Relaxed point defects in AlInBr6 (R3)

Each is one defect in a periodic cell, named by the atoms that it adds and removes. Nearby atoms may have rearranged, and its site needn't be the most stable one. Unless it was free, the lattice is the bulk crystal's, which may come from another functional.

One Br vacancy (Al6Br35In6, charge -1), loosely relaxed in r2SCAN+rVV10:
47
Lattice="-3.2732 -9.4489 6.2231 -9.8196 1.8898 6.2231 -9.8196 -1.8898 -6.2231" pbc="T T T"
Br -15.359 -3.617 -1.477
Br -12.097 -5.772 -1.444
Br -8.783 -3.314 -1.432
Br -11.83 -1.936 -1.383
Br -5.312 -1.883 -1.437
Al -13.107 -7.574 0.022
In -13.16 -3.798 0.008
In -6.534 -3.802 0.028
Al -16.395 -1.845 0.018
Al -3.267 -1.841 0.026
Al -9.965 -2.07 0.381
Br -10.723 -0.12 1.403
Br -14.178 -9.296 1.493
Br -11.107 -7.608 1.528
Br -14.119 -5.79 1.501
Br -7.594 -5.717 1.471
Br -17.421 -3.565 1.517
Br -4.311 -3.58 1.514
Br -14.338 -1.925 1.499
Br -7.779 -1.885 1.515
Br -1.238 -1.889 1.497
Br -17.346 -0.067 1.487
Br -4.259 -0.077 1.507
Br -10.925 -3.834 1.623
Br -18.656 -9.576 4.749
Br -15.337 -7.415 4.736
Br -8.791 -7.37 4.665
Br -15.39 -3.847 4.716
Br -5.571 -9.524 4.76
Br -21.871 -7.397 4.76
Br -18.379 -5.656 4.785
Br -5.281 -5.676 4.756
Br -11.853 -5.557 4.752
Br -8.802 -3.857 4.789
Br -12.067 -1.688 4.759
Br -8.59 0.003 4.76
In -12.431 -8.418 5.018
In -19.591 -7.508 6.195
In -6.62 -7.509 6.204
In -9.825 -1.892 6.228
Al -16.145 -5.746 6.274
Al -9.968 -5.704 6.253
Br -10.918 -7.415 7.599
Br -17.448 -7.401 7.742
Br -7.813 -5.676 7.691
Br -14.363 -5.678 7.766
Br -10.81 -3.833 7.755

One Br vacancy (Al6Br35In6, charge -2, atomic moments summing to 0.8 μB), loosely relaxed in r2SCAN+rVV10:
47
Lattice="-3.2732 -9.4489 6.2231 -9.8196 1.8898 6.2231 -9.8196 -1.8898 -6.2231" pbc="T T T"
Br -12.042 -5.943 -1.547
Br -11.521 -1.69 -1.469
Br -8.76 -3.474 -1.425
Br -5.303 -1.87 -1.43
In -13.149 -3.765 -0.114
Al -13.1 -7.541 -0.026
In -6.556 -3.809 0.004
Al -16.385 -1.857 0.049
Al -3.277 -1.854 0.046
Al -9.996 -2.059 0.399
Br -7.762 -1.8 1.427
Br -14.151 -9.329 1.459
Br -11.096 -7.619 1.521
Br -14.116 -5.866 1.462
Br -7.538 -5.75 1.485
Br -4.353 -3.585 1.522
Br -14.438 -1.861 1.532
Br -1.277 -1.915 1.543
Br -10.74 -0.122 1.521
Br -4.254 -0.073 1.521
Br -17.395 -0.041 1.512
Br -17.458 -3.576 1.565
Br -10.82 -3.832 1.656
Br -18.678 -9.558 4.75
Br -15.383 -7.393 4.679
Br -8.796 -7.384 4.699
Br -5.3 -5.728 4.689
Br -11.822 -5.529 4.743
Br -15.372 -3.862 4.716
Br -5.726 -1.684 4.702
Br -5.574 -9.553 4.775
Br -21.879 -7.475 4.773
Br -18.396 -5.632 4.799
Br -8.778 -3.854 4.807
Br -12.079 -1.705 4.797
Br -8.665 0.063 4.837
In -12.519 -8.365 5.124
In -19.608 -7.52 6.211
In -6.588 -7.507 6.211
Al -16.175 -5.761 6.248
Al -9.952 -5.679 6.253
In -9.819 -1.89 6.255
Br -10.884 -7.37 7.636
Br -17.439 -7.402 7.746
Br -14.333 -5.732 7.687
Br -7.791 -5.665 7.68
Br -10.805 -3.841 7.77

One Al vacancy (Al5Br36In6, charge -3), relaxed in r2SCAN+rVV10:
47
Lattice="-3.2732 -9.4489 6.2231 -9.8196 1.8898 6.2231 -9.8196 -1.8898 -6.2231" pbc="T T T"
Br -8.741 -3.765 -1.656
Br -11.994 -1.878 -1.647
Br -12.118 -5.815 -1.536
Br -5.278 -1.895 -1.524
Br -15.281 -3.648 -1.408
Al -13.106 -7.493 -0.022
In -12.814 -3.608 -0.013
In -6.832 -3.633 -0.019
Al -16.305 -1.928 0.011
Al -3.325 -1.93 -0.019
Br -11.069 -7.582 1.439
Br -14.109 -5.773 1.394
Br -4.315 -3.659 1.394
Br -4.276 -0.115 1.446
Br -14.153 -9.272 1.472
Br -7.522 -5.825 1.491
Br -17.43 -3.65 1.472
Br -14.366 -1.92 1.528
Br -1.256 -1.935 1.462
Br -17.348 -0.108 1.467
Br -10.974 -3.795 1.689
Br -7.607 -1.961 1.699
Br -10.871 0.032 1.697
Br -11.993 -9.431 4.589
Br -18.636 -9.567 4.748
Br -5.552 -9.562 4.746
Br -21.883 -7.417 4.734
Br -15.349 -7.378 4.723
Br -8.781 -7.404 4.743
Br -18.391 -5.701 4.738
Br -5.313 -5.725 4.687
Br -12.032 -1.736 4.704
Br -8.526 -0.032 4.74
Br -11.887 -5.702 4.844
Br -15.375 -3.852 4.772
Br -8.849 -3.927 4.765
In -13.105 -7.872 6.229
In -6.546 -7.57 6.211
In -19.626 -7.55 6.218
Al -9.891 -5.699 6.244
Al -16.286 -5.624 6.222
In -9.819 -1.879 6.192
Br -17.416 -7.403 7.702
Br -14.295 -5.717 7.671
Br -7.787 -5.708 7.698
Br -10.783 -3.86 7.739
Br -10.834 -7.392 7.762

One In vacancy (Al6Br36In5, charge -3), relaxed in r2SCAN+rVV10:
47
Lattice="-3.2732 -9.4489 6.2231 -9.8196 1.8898 6.2231 -9.8196 -1.8898 -6.2231" pbc="T T T"
Br -12.12 -5.783 -1.463
Br -15.309 -3.64 -1.527
Br -8.784 -3.646 -1.466
Br -11.819 -1.913 -1.5
Br -5.343 -1.876 -1.452
Al -13.116 -7.57 -0.004
In -13.155 -3.737 -0.01
In -6.498 -3.732 -0.015
Al -16.6 -2.023 0.001
Al -3.027 -2.027 0.019
Al -9.828 -1.896 0.008
Br -14.334 -1.9 1.448
Br -14.149 -9.296 1.476
Br -11.059 -7.613 1.461
Br -14.079 -5.786 1.482
Br -7.53 -5.769 1.473
Br -4.356 -3.664 1.524
Br -17.376 -3.625 1.507
Br -10.908 -3.616 1.479
Br -7.837 -1.952 1.512
Br -1.249 -1.928 1.52
Br -17.344 -0.066 1.514
Br -10.795 -0.094 1.471
Br -4.265 -0.139 1.474
Br -12.11 -9.592 4.726
Br -5.545 -9.541 4.734
Br -21.882 -7.399 4.736
Br -8.817 -7.433 4.735
Br -18.384 -5.701 4.746
Br -11.887 -5.709 4.688
Br -5.308 -5.701 4.749
Br -8.8 -3.945 4.67
Br -12.129 -1.737 4.701
Br -8.53 0.064 4.694
Br -18.582 -9.548 4.763
Br -15.309 -7.415 4.774
Br -15.376 -3.915 4.757
In -19.635 -7.623 6.184
In -6.626 -7.61 6.207
In -13.014 -7.529 6.237
Al -16.368 -5.656 6.238
Al -9.8 -5.399 6.2
Br -17.422 -7.371 7.734
Br -10.839 -7.437 7.67
Br -14.342 -5.708 7.721
Br -7.751 -5.732 7.709
Br -10.812 -3.933 7.707

One interstitial Br atom (Al6Br37In6, charge +1), relaxed in r2SCAN+rVV10:
49
Lattice="-3.2732 -9.4489 6.2231 -9.8196 1.8898 6.2231 -9.8196 -1.8898 -6.2231" pbc="T T T"
Br -12.109 -5.74 -1.653
Br -11.699 -1.764 -1.652
Br -15.293 -3.531 -1.633
Br -8.716 -3.565 -1.513
Br -5.281 -1.959 -1.543
Al -13.085 -7.656 -0.297
In -12.988 -3.567 -0.309
Al -3.251 -1.912 -0.062
In -6.516 -3.721 0.027
Al -16.353 -1.856 -0.048
Al -9.731 -1.847 -0.02
Br -14.269 -5.736 0.946
Br -14.072 -9.411 1.161
Br -10.903 -3.623 1.342
Br -11.207 -7.533 1.358
Br -17.358 -3.6 1.427
Br -14.28 -1.945 1.392
Br -1.214 -1.904 1.408
Br -17.337 -0.086 1.449
Br -4.218 -0.096 1.384
Br -4.289 -3.601 1.481
Br -7.768 -1.897 1.505
Br -7.593 -5.655 1.6
Br -10.732 -0.161 1.576
Br -14.786 -6.712 3.181
Br -5.301 -5.767 4.491
Br -5.566 -9.642 4.614
Br -18.617 -9.511 4.742
Br -8.861 -7.402 4.684
Br -8.849 -3.888 4.673
Br -12.042 -1.794 4.718
Br -8.539 0.01 4.693
Br -12.074 -9.446 4.797
Br -18.331 -5.665 4.811
Br -11.89 -5.682 4.87
Br -15.377 -3.928 4.916
Br -15.533 -7.725 5.291
In -6.564 -7.601 6.025
In -19.662 -7.521 6.215
Al -9.778 -5.629 6.213
In -9.787 -1.867 6.165
In -12.938 -7.547 6.483
Al -16.473 -5.547 6.476
Br -7.722 -5.722 7.578
Br -10.689 -3.849 7.721
Br -10.718 -7.381 7.817
Br -14.347 -5.715 7.827
Br -17.554 -7.3 7.891
Br -11.944 -5.516 10.756

One interstitial Br atom (Al6Br37In6, charge -1), relaxed in r2SCAN+rVV10:
49
Lattice="-3.2732 -9.4489 6.2231 -9.8196 1.8898 6.2231 -9.8196 -1.8898 -6.2231" pbc="T T T"
Br -14.985 -3.487 -1.746
Br -11.621 -2.036 -1.488
Br -5.304 -1.984 -1.519
Br -12.08 -5.9 -1.315
Br -8.585 -3.651 -1.26
Al -16.19 -1.967 -0.118
Al -3.278 -1.668 -0.124
In -12.989 -3.78 0.022
Al -13.151 -7.572 0.125
Al -9.697 -1.94 0.119
In -6.378 -3.812 0.171
Br -16.782 -3.89 1.093
Br -1.334 -1.249 1.136
Br -4.47 0.047 1.321
Br -14.112 -1.799 1.363
Br -4.142 -3.476 1.518
Br -17.278 -0.327 1.515
Br -10.748 -0.178 1.53
Br -14.362 -9.155 1.591
Br -11.129 -7.763 1.619
Br -7.434 -5.808 1.637
Br -13.981 -5.726 1.587
Br -10.785 -3.678 1.571
Br -7.69 -1.955 1.64
Br -19.552 -3.678 2.693
Br -5.786 -9.305 4.52
Br -8.883 -7.298 4.646
Br -11.998 -5.887 4.551
Br -18.689 -9.514 4.673
Br -12.035 -9.66 4.773
Br -15.437 -7.521 4.807
Br -5.341 -5.536 4.816
Br -9.029 -3.837 4.795
Br -11.97 -1.57 4.76
Br -8.496 -0.119 4.773
Br -21.994 -7.49 4.881
Br -18.433 -5.765 4.945
Br -15.374 -3.987 4.86
In -13.142 -7.653 6.167
In -6.688 -7.394 6.179
Al -10.035 -5.684 6.159
In -19.719 -7.677 6.317
Al -16.403 -5.752 6.345
In -9.827 -1.826 6.424
Br -11.343 -4.188 7.432
Br -10.935 -7.545 7.632
Br -8.018 -5.621 7.702
Br -17.497 -7.481 7.814
Br -14.381 -5.868 7.756

One interstitial Br atom (Al6Br37In6, charge +2, atomic moments summing to 0.8 μB), relaxed in r2SCAN+rVV10:
49
Lattice="-3.2732 -9.4489 6.2231 -9.8196 1.8898 6.2231 -9.8196 -1.8898 -6.2231" pbc="T T T"
Br -12.104 -5.727 -1.666
Br -11.669 -1.751 -1.679
Br -15.289 -3.529 -1.642
Br -8.709 -3.568 -1.519
Br -5.26 -1.947 -1.538
Al -13.043 -7.622 -0.31
In -12.979 -3.529 -0.333
Al -3.234 -1.92 -0.051
In -6.525 -3.696 0.018
Al -16.351 -1.856 -0.049
Al -9.724 -1.843 -0.017
Br -14.319 -5.721 0.913
Br -14.096 -9.353 1.218
Br -10.908 -3.622 1.328
Br -11.205 -7.511 1.354
Br -17.36 -3.608 1.422
Br -14.284 -1.955 1.393
Br -1.213 -1.917 1.427
Br -4.227 -0.118 1.398
Br -4.287 -3.635 1.456
Br -7.769 -1.888 1.51
Br -17.338 -0.093 1.47
Br -7.602 -5.633 1.585
Br -10.742 -0.159 1.577
Br -14.798 -6.723 3.148
Br -5.292 -5.778 4.498
Br -5.529 -9.621 4.653
Br -18.605 -9.51 4.745
Br -8.881 -7.4 4.682
Br -8.858 -3.892 4.667
Br -12.038 -1.785 4.715
Br -8.54 0.014 4.704
Br -12.042 -9.45 4.804
Br -18.333 -5.676 4.812
Br -11.919 -5.685 4.877
Br -15.356 -3.968 4.903
Br -15.5 -7.752 5.26
In -6.613 -7.619 6.037
In -19.659 -7.539 6.227
Al -9.787 -5.618 6.209
In -9.79 -1.868 6.166
In -12.907 -7.572 6.5
Al -16.506 -5.538 6.483
Br -7.723 -5.726 7.582
Br -10.709 -3.857 7.717
Br -10.702 -7.372 7.825
Br -14.373 -5.737 7.827
Br -17.543 -7.303 7.886
Br -11.962 -5.54 10.788

One interstitial Br atom (Al6Br37In6, charge -2, atomic moments summing to 0.8 μB), loosely relaxed in r2SCAN+rVV10:
49
Lattice="-3.2732 -9.4489 6.2231 -9.8196 1.8898 6.2231 -9.8196 -1.8898 -6.2231" pbc="T T T"
Br -14.98 -3.533 -1.74
Br -11.643 -2.036 -1.485
Br -5.213 -1.913 -1.5
Br -12.04 -5.944 -1.291
Br -8.594 -3.604 -1.199
Al -16.202 -2.021 -0.125
Al -3.22 -1.639 -0.126
In -12.96 -3.797 -0.001
Al -13.149 -7.573 0.147
Al -9.669 -1.938 0.154
In -6.278 -3.837 0.32
Br -1.167 -1.085 0.935
Br -16.823 -3.957 1.073
Br -14.15 -1.871 1.366
Br -4.395 0.089 1.377
Br -17.268 -0.376 1.53
Br -10.827 -0.151 1.499
Br -14.383 -9.1 1.622
Br -11.122 -7.803 1.63
Br -7.597 -6.024 1.628
Br -13.964 -5.716 1.593
Br -10.82 -3.67 1.596
Br -3.781 -3.316 1.605
Br -7.785 -1.823 1.705
Br -19.583 -3.505 2.697
Br -5.8 -9.214 4.455
Br -12.021 -5.844 4.58
Br -18.694 -9.572 4.666
Br -8.925 -7.326 4.692
Br -11.919 -1.546 4.724
Br -12.057 -9.63 4.781
Br -15.465 -7.584 4.787
Br -5.344 -5.509 4.826
Br -15.478 -4.112 4.751
Br -9.042 -3.867 4.789
Br -8.464 -0.142 4.757
Br -22.036 -7.533 4.922
Br -18.525 -5.859 4.866
In -13.179 -7.644 6.16
In -6.694 -7.383 6.17
Al -10.051 -5.686 6.17
In -19.727 -7.73 6.317
Al -16.465 -5.751 6.281
In -9.838 -1.812 6.43
Br -11.288 -4.154 7.479
Br -17.489 -7.588 7.74
Br -10.971 -7.523 7.656
Br -14.403 -5.837 7.694
Br -8.026 -5.624 7.707

One interstitial Al atom (Al7Br36In6, charge +3), relaxed in r2SCAN+rVV10:
49
Lattice="-3.2732 -9.4489 6.2231 -9.8196 1.8898 6.2231 -9.8196 -1.8898 -6.2231" pbc="T T T"
Br -10.805 -3.907 -4.512
Br -8.811 -3.771 -1.668
Br -12.004 -5.712 -1.635
Br -5.415 -1.913 -1.587
Br -11.896 -1.855 -1.466
Br -15.392 -3.648 -1.402
Al -3.512 -1.889 -0.099
Al -16.26 -1.717 -0.117
In -6.54 -3.804 -0.033
In -13.119 -3.703 0.009
Al -13.13 -7.729 0.102
Al -9.996 -1.715 0.111
Br -11.049 -7.583 1.429
Br -13.992 -5.795 1.406
Br -7.545 -5.786 1.41
Br -10.882 -3.595 1.442
Br -7.865 -1.976 1.374
Br -17.33 -0.14 1.443
Br -4.342 -3.572 1.487
Br -14.434 -1.938 1.515
Br -4.233 -0.163 1.502
Br -14.149 -9.35 1.606
Br -10.862 -0.001 1.577
Br -17.609 -3.835 1.692
Al -19.66 -3.781 3.242
Br -18.506 -5.605 4.548
Br -18.599 -9.475 4.646
Br -8.664 -7.56 4.628
Br -21.896 -7.436 4.749
Br -15.301 -7.301 4.729
Br -15.335 -3.888 4.739
Br -8.53 -0.039 4.746
Br -12.177 -9.594 4.75
Br -5.237 -5.736 4.766
Br -11.774 -5.639 4.82
Br -8.805 -3.978 4.76
Br -12.11 -1.751 4.785
Br -5.466 -9.687 4.878
Al -9.682 -5.936 6.07
In -9.822 -1.926 6.06
In -19.675 -7.558 6.193
In -6.488 -7.613 6.25
In -13.073 -7.527 6.231
Al -16.157 -5.602 6.319
Br -17.417 -7.343 7.58
Br -10.83 -7.385 7.696
Br -7.818 -5.751 7.663
Br -14.254 -5.676 7.804
Br -10.884 -3.618 7.949

One interstitial Al atom (Al7Br36In6, charge +2, atomic moments summing to 0.8 μB), relaxed in r2SCAN+rVV10:
49
Lattice="-3.2732 -9.4489 6.2231 -9.8196 1.8898 6.2231 -9.8196 -1.8898 -6.2231" pbc="T T T"
Br -10.865 -3.84 -4.453
Br -12.017 -5.716 -1.574
Br -8.855 -3.788 -1.611
Br -5.543 -1.882 -1.536
Br -15.378 -3.616 -1.425
Br -11.901 -1.825 -1.418
Al -16.221 -1.629 -0.189
Al -3.557 -1.942 -0.128
In -6.613 -3.83 -0.033
In -13.114 -3.742 -0.006
Al -13.11 -7.696 0.112
Al -10.004 -1.74 0.151
Br -14.037 -5.802 1.428
Br -7.892 -1.989 1.429
Br -17.281 -0.082 1.428
Br -11.048 -7.566 1.482
Br -7.553 -5.804 1.472
Br -10.922 -3.59 1.508
Br -4.416 -3.585 1.495
Br -14.433 -1.949 1.485
Br -4.235 -0.186 1.497
Br -14.129 -9.344 1.603
Br -10.84 0.006 1.61
Br -17.566 -3.791 1.764
Al -19.653 -3.755 3.03
Br -8.672 -7.711 4.624
Br -18.492 -5.581 4.597
Br -8.701 -4.182 4.626
Br -18.447 -9.379 4.659
Br -12.347 -1.766 4.717
Br -8.39 0.173 4.659
Br -12.18 -9.603 4.794
Br -21.898 -7.431 4.776
Br -15.287 -7.312 4.775
Br -5.235 -5.767 4.782
Br -11.774 -5.654 4.794
Br -15.335 -3.904 4.771
Br -5.468 -9.719 4.876
In -9.807 -1.931 5.874
Al -9.628 -5.982 5.959
In -19.644 -7.489 6.177
In -6.472 -7.653 6.253
In -13.05 -7.519 6.252
Al -16.181 -5.601 6.341
Br -17.395 -7.346 7.62
Br -7.804 -5.778 7.623
Br -10.794 -7.362 7.664
Br -14.247 -5.67 7.808
Br -10.903 -3.653 8.04

One interstitial In atom (Al6Br36In7, charge +3), loosely relaxed in r2SCAN+rVV10:
49
Lattice="-3.2732 -9.4489 6.2231 -9.8196 1.8898 6.2231 -9.8196 -1.8898 -6.2231" pbc="T T T"
Br -8.738 -3.599 -1.654
Br -12.181 -5.719 -1.625
Br -5.377 -1.905 -1.527
Br -15.367 -3.631 -1.406
Br -11.894 -1.888 -1.447
Al -3.427 -1.881 -0.058
Al -16.306 -1.774 -0.059
In -6.485 -3.784 0.032
Al -13.142 -7.712 0.092
In -13.152 -3.672 0.092
Al -9.962 -1.729 0.103
Br -11.048 -7.566 1.42
Br -14.009 -5.796 1.449
Br -7.562 -5.78 1.409
Br -10.868 -3.617 1.436
Br -7.847 -1.967 1.419
Br -17.508 -3.8 1.502
Br -4.294 -3.586 1.514
Br -1.051 -1.95 1.521
Br -17.378 -0.156 1.483
Br -4.21 -0.153 1.528
Br -14.154 -9.337 1.597
Br -14.438 -1.91 1.573
Br -10.854 -0.027 1.587
In -19.663 -3.785 3.291
Br -18.387 -5.763 4.549
Br -18.614 -9.509 4.707
Br -8.7 -7.545 4.662
Br -21.872 -7.411 4.738
Br -8.797 -4.003 4.686
Br -15.354 -3.879 4.746
Br -12.13 -1.744 4.715
Br -8.515 -0.024 4.684
Br -5.49 -9.654 4.829
Br -12.169 -9.569 4.766
Br -15.29 -7.322 4.757
Br -11.788 -5.666 4.807
Br -5.262 -5.742 4.767
In -9.818 -1.935 5.917
Al -9.711 -5.888 6.111
In -6.511 -7.613 6.244
In -19.687 -7.605 6.255
In -13.073 -7.527 6.268
Al -16.181 -5.616 6.318
Br -17.428 -7.341 7.636
Br -10.839 -7.385 7.726
Br -7.811 -5.742 7.673
Br -14.28 -5.68 7.824
Br -10.891 -3.722 7.755

One interstitial In atom (Al6Br36In7, charge +1), relaxed in r2SCAN+rVV10:
49
Lattice="-3.2732 -9.4489 6.2231 -9.8196 1.8898 6.2231 -9.8196 -1.8898 -6.2231" pbc="T T T"
Br -15.249 -3.567 -1.541
Br -5.331 -1.92 -1.477
Br -12.363 -5.77 -1.39
Br -8.623 -3.447 -1.394
Br -11.797 -1.94 -1.423
Al -16.349 -1.871 -0.101
Al -3.286 -1.853 -0.123
Al -13.192 -7.611 0.124
In -6.443 -3.783 0.141
In -13.139 -3.7 0.133
Al -9.812 -1.803 0.113
Br -17.376 -3.748 1.209
Br -1.161 -1.835 1.194
Br -11.092 -7.592 1.511
Br -7.537 -5.807 1.507
Br -10.844 -3.638 1.495
Br -4.184 -3.61 1.48
Br -14.417 -1.898 1.541
Br -17.422 -0.21 1.485
Br -4.222 -0.131 1.466
Br -14.198 -9.324 1.564
Br -14.118 -5.769 1.576
Br -7.749 -1.924 1.577
Br -10.79 -0.077 1.56
In -19.658 -3.783 3.328
Br -8.804 -3.982 4.57
Br -12.12 -1.726 4.575
Br -8.521 0.03 4.582
Br -5.59 -9.52 4.656
Br -8.802 -7.486 4.696
Br -11.856 -5.744 4.659
Br -18.634 -9.528 4.765
Br -12.079 -9.542 4.812
Br -21.876 -7.361 4.798
Br -15.286 -7.442 4.831
Br -18.277 -5.93 4.808
Br -5.341 -5.713 4.787
Br -15.411 -3.921 4.801
In -9.813 -1.903 5.854
Al -9.813 -5.73 6.097
In -6.583 -7.575 6.215
In -13.054 -7.532 6.26
Al -16.288 -5.714 6.344
In -19.689 -7.625 6.358
Br -10.897 -3.877 7.423
Br -10.847 -7.359 7.717
Br -7.845 -5.686 7.651
Br -17.432 -7.436 7.805
Br -14.299 -5.699 7.794

One interstitial In atom (Al6Br36In7, charge +2, atomic moments summing to 0.8 μB), relaxed in r2SCAN+rVV10:
49
Lattice="-3.2732 -9.4489 6.2231 -9.8196 1.8898 6.2231 -9.8196 -1.8898 -6.2231" pbc="T T T"
Br -12.275 -5.744 -1.513
Br -15.312 -3.602 -1.468
Br -8.683 -3.513 -1.528
Br -5.341 -1.909 -1.483
Br -11.841 -1.911 -1.445
Al -3.33 -1.865 -0.059
Al -16.34 -1.838 -0.051
Al -13.165 -7.648 0.088
In -6.452 -3.789 0.077
In -13.144 -3.676 0.105
Al -9.869 -1.782 0.082
Br -7.555 -5.792 1.441
Br -17.44 -3.751 1.356
Br -10.847 -3.637 1.446
Br -1.127 -1.909 1.356
Br -11.073 -7.567 1.457
Br -14.062 -5.777 1.5
Br -4.234 -3.609 1.497
Br -7.793 -1.956 1.491
Br -17.41 -0.181 1.488
Br -4.217 -0.139 1.502
Br -14.175 -9.321 1.563
Br -14.422 -1.895 1.562
Br -10.819 -0.073 1.558
In -19.654 -3.794 3.333
Br -8.799 -3.99 4.633
Br -12.126 -1.736 4.648
Br -8.519 0.013 4.636
Br -5.541 -9.583 4.74
Br -8.768 -7.497 4.708
Br -18.323 -5.858 4.681
Br -11.832 -5.705 4.745
Br -18.629 -9.526 4.761
Br -12.115 -9.55 4.78
Br -21.872 -7.381 4.762
Br -15.292 -7.397 4.794
Br -5.305 -5.721 4.769
Br -15.38 -3.908 4.767
In -9.814 -1.913 5.87
Al -9.78 -5.777 6.146
In -6.552 -7.588 6.225
In -19.696 -7.617 6.312
In -13.068 -7.539 6.268
Al -16.252 -5.673 6.312
Br -10.867 -3.822 7.577
Br -17.436 -7.386 7.726
Br -10.847 -7.375 7.731
Br -7.819 -5.708 7.667
Br -14.303 -5.697 7.797

Br in place of one Al atom (Al5Br37In6, charge +2), relaxed in r2SCAN+rVV10:
48
Lattice="-3.2732 -9.4489 6.2231 -9.8196 1.8898 6.2231 -9.8196 -1.8898 -6.2231" pbc="T T T"
Br -8.706 -3.7 -1.662
Br -11.961 -1.946 -1.663
Br -15.397 -3.643 -1.517
Br -5.285 -1.909 -1.453
Br -12.081 -5.795 -1.419
Br -9.828 -1.87 -0.114
Al -13.106 -7.609 0.035
In -13.244 -3.886 -0.015
In -6.39 -3.841 -0.029
Al -16.399 -1.856 -0.015
Al -3.216 -1.892 0.022
Br -7.56 -5.713 1.435
Br -14.3 -1.941 1.425
Br -14.151 -9.33 1.495
Br -10.899 -3.69 1.495
Br -17.41 -3.591 1.521
Br -4.29 -3.62 1.542
Br -1.214 -1.954 1.494
Br -7.701 -1.889 1.477
Br -17.317 -0.102 1.484
Br -4.214 -0.123 1.538
Br -10.874 -0.018 1.473
Br -11.078 -7.647 1.558
Br -14.077 -5.821 1.558
Br -12.071 -9.458 4.556
Br -18.652 -9.578 4.712
Br -5.551 -9.579 4.746
Br -21.873 -7.399 4.741
Br -15.323 -7.418 4.743
Br -8.779 -7.42 4.737
Br -18.395 -5.687 4.725
Br -11.798 -5.638 4.66
Br -15.356 -3.941 4.691
Br -8.774 -3.897 4.737
Br -12.059 -1.748 4.74
Br -8.591 -0.02 4.727
Br -5.288 -5.678 4.764
In -19.639 -7.563 6.192
In -6.545 -7.553 6.21
In -13.104 -7.354 6.179
Al -16.405 -5.663 6.221
Al -9.773 -5.653 6.217
In -9.808 -1.908 6.205
Br -17.43 -7.371 7.712
Br -10.924 -7.421 7.65
Br -14.39 -5.667 7.747
Br -7.805 -5.747 7.734
Br -10.791 -3.91 7.689

Br in place of one Al atom (Al5Br37In6, charge -2), loosely relaxed in r2SCAN+rVV10:
48
Lattice="-3.2732 -9.4489 6.2231 -9.8196 1.8898 6.2231 -9.8196 -1.8898 -6.2231" pbc="T T T"
Br -12.532 -2.279 -1.897
Br -8.624 -3.989 -1.705
Br -5.278 -1.962 -1.583
Br -10.367 -1.135 -1.599
Br -12.12 -5.885 -1.467
Br -15.379 -3.788 -1.354
Al -3.338 -1.932 -0.066
Al -13.082 -7.606 -0.013
In -6.778 -3.687 -0.015
Al -16.335 -1.955 0.024
In -13.009 -3.88 0.18
Br -4.392 -0.098 1.332
Br -14.14 -9.364 1.418
Br -4.301 -3.634 1.404
Br -1.267 -1.888 1.409
Br -11.066 -7.641 1.484
Br -14.114 -5.916 1.536
Br -7.538 -5.835 1.521
Br -17.447 -3.656 1.465
Br -10.94 -3.694 1.546
Br -14.366 -1.974 1.533
Br -17.337 -0.131 1.493
Br -7.634 -2.002 1.648
Br -10.738 0.114 1.787
Br -5.587 -9.557 4.711
Br -21.834 -7.464 4.746
Br -8.782 -7.304 4.72
Br -5.289 -5.728 4.708
Br -8.844 -3.881 4.736
Br -12.03 -1.74 4.674
Br -8.513 -0.003 4.731
Br -18.618 -9.611 4.774
Br -18.324 -5.789 4.754
Br -15.286 -3.928 4.841
Br -11.543 -9.226 4.879
Br -15.229 -7.407 4.871
Br -11.873 -5.619 4.924
In -6.561 -7.568 6.177
In -9.822 -1.84 6.158
In -19.581 -7.585 6.251
Al -16.281 -5.629 6.296
Al -9.817 -5.593 6.284
In -13.038 -7.611 6.469
Br -7.707 -5.664 7.695
Br -17.384 -7.429 7.759
Br -14.301 -5.61 7.82
Br -10.733 -3.79 7.772
Br -10.73 -7.261 7.869

Br in place of one Al atom (Al5Br37In6, charge -4), loosely relaxed in r2SCAN+rVV10:
48
Lattice="-3.2732 -9.4489 6.2231 -9.8196 1.8898 6.2231 -9.8196 -1.8898 -6.2231" pbc="T T T"
Br -12.159 -2.061 -2.189
Br -8.946 -3.734 -1.731
Br -5.333 -1.943 -1.661
Br -12.057 -5.745 -1.379
Br -15.296 -3.809 -1.365
In -6.969 -3.583 -0.148
Al -3.387 -2.005 -0.11
In -12.38 -3.195 0.01
Al -16.303 -2.15 0.008
Al -13.038 -7.47 0.073
Br -11.417 -0.78 0.939
Br -7.886 -5.711 1.265
Br -4.473 -3.607 1.335
Br -4.298 -0.17 1.275
Br -14.069 -9.472 1.403
Br -1.314 -2.083 1.404
Br -10.993 -7.725 1.514
Br -17.497 -3.784 1.51
Br -17.308 -0.255 1.472
Br -14.076 -5.98 1.56
Br -14.416 -2.214 1.577
Br -7.718 -1.906 1.59
Br -11.028 -4.133 1.876
Br -11.896 -9.562 4.532
Br -8.573 -7.341 4.522
Br -15.593 -3.765 4.6
Br -5.585 -9.684 4.708
Br -18.369 -5.871 4.651
Br -5.15 -5.757 4.687
Br -8.882 -3.951 4.684
Br -12.085 -1.845 4.662
Br -18.574 -9.719 4.839
Br -21.772 -7.391 4.764
Br -15.257 -7.34 4.814
Br -8.529 -0.177 4.802
Br -11.86 -5.919 5.008
In -13.129 -8.214 6.198
In -6.457 -7.595 6.153
Al -9.715 -5.79 6.19
Al -16.386 -5.497 6.192
In -9.872 -2.012 6.206
In -19.581 -7.677 6.253
Br -7.499 -5.575 7.526
Br -10.142 -7.557 7.625
Br -14.589 -5.137 7.599
Br -17.371 -7.382 7.702
Br -10.73 -4.02 7.745
Br -13.14 -7.811 8.635
